Relaxed structures: P63/mmc Cd(10-10) on Pbca PdSe2(001)

2 cells of Cd(10-10) on 1 of PdSe2(001), with [0001] along [100]; the film is strained by +4.1% and −1.0% in the plane and −0.9% along its normal. The learned potential PET-MAD placed the film on the substrate, for up to three pairs of terminations. DFT then relaxed up to 6 Å on each side of the interface, with the rest of the substrate held and the rest of the film rigid, and the same atoms of each slab alone.

The interface (Cd20Pd12Se24), relaxed in r2SCAN+rVV10:
56
Lattice="5.7768 0 0 0 5.9009 0 0 0 48" pbc="T T F"
Se 3.528 2.279 7.147
Se 5.144 5.23 7.147
Pd 2.916 0.036 7.932
Pd 5.754 2.988 7.936
Se 0.643 0.716 8.591
Se 2.252 3.667 8.592
Se 3.531 0.692 10.958
Se 5.135 3.641 10.959
Pd 0 0 11.663
Pd 2.888 2.95 11.663
Se 0.646 2.25 12.385
Se 2.242 5.2 12.385
Se 3.534 2.25 14.813
Se 5.131 5.2 14.813
Pd 2.888 0 15.535
Pd 0 2.95 15.535
Se 0.646 0.701 16.257
Se 2.242 3.651 16.257
Se 3.534 0.701 18.686
Se 5.131 3.651 18.686
Pd 0 0 19.408
Pd 2.888 2.95 19.408
Se 0.646 2.25 20.13
Se 2.242 5.2 20.13
Se 3.534 2.25 22.558
Se 5.131 5.2 22.558
Pd 2.888 0 23.28
Pd 0 2.95 23.28
Se 0.648 0.7 23.999
Se 2.24 3.651 23.998
Se 3.54 0.832 26.229
Se 5.114 3.782 26.229
Pd 5.769 0.119 27.001
Pd 2.885 3.07 26.999
Se 0.63 2.381 27.742
Se 2.247 5.331 27.74
Cd 3.692 2.7 29.693
Cd 4.94 5.654 29.691
Cd 1.988 0.488 30.618
Cd 0.861 3.44 30.616
Cd 4.673 1.247 32.235
Cd 3.95 4.198 32.233
Cd 1.697 2.295 33.168
Cd 1.148 5.245 33.169
Cd 4.312 2.425 34.889
Cd 4.312 5.375 34.889
Cd 1.424 0.95 35.742
Cd 1.424 3.9 35.742
Cd 4.314 0.949 37.583
Cd 4.314 3.9 37.583
Cd 1.425 2.421 38.256
Cd 1.425 5.371 38.256
Cd 4.306 2.42 40.348
Cd 4.306 5.37 40.348
Cd 1.411 0.941 40.872
Cd 1.411 3.891 40.872

The strained slab of P63/mmc Cd(10-10) alone (Cd20), relaxed in r2SCAN+rVV10:
20
Lattice="5.7768 0 0 0 5.9009 0 0 0 25.6" pbc="T T F"
Cd 3.311 2.497 7.424
Cd 3.334 5.446 7.42
Cd 0.656 1.018 7.788
Cd 0.63 3.973 7.795
Cd 4.133 1.022 9.849
Cd 4.079 3.971 9.86
Cd 1.283 2.497 10.471
Cd 1.286 5.448 10.471
Cd 4.309 2.498 12.325
Cd 4.309 5.448 12.325
Cd 1.42 1.022 13.178
Cd 1.42 3.973 13.178
Cd 4.311 1.022 15.019
Cd 4.311 3.972 15.019
Cd 1.422 2.493 15.692
Cd 1.422 5.444 15.692
Cd 4.303 2.493 17.784
Cd 4.303 5.443 17.784
Cd 1.407 1.013 18.309
Cd 1.407 3.964 18.309
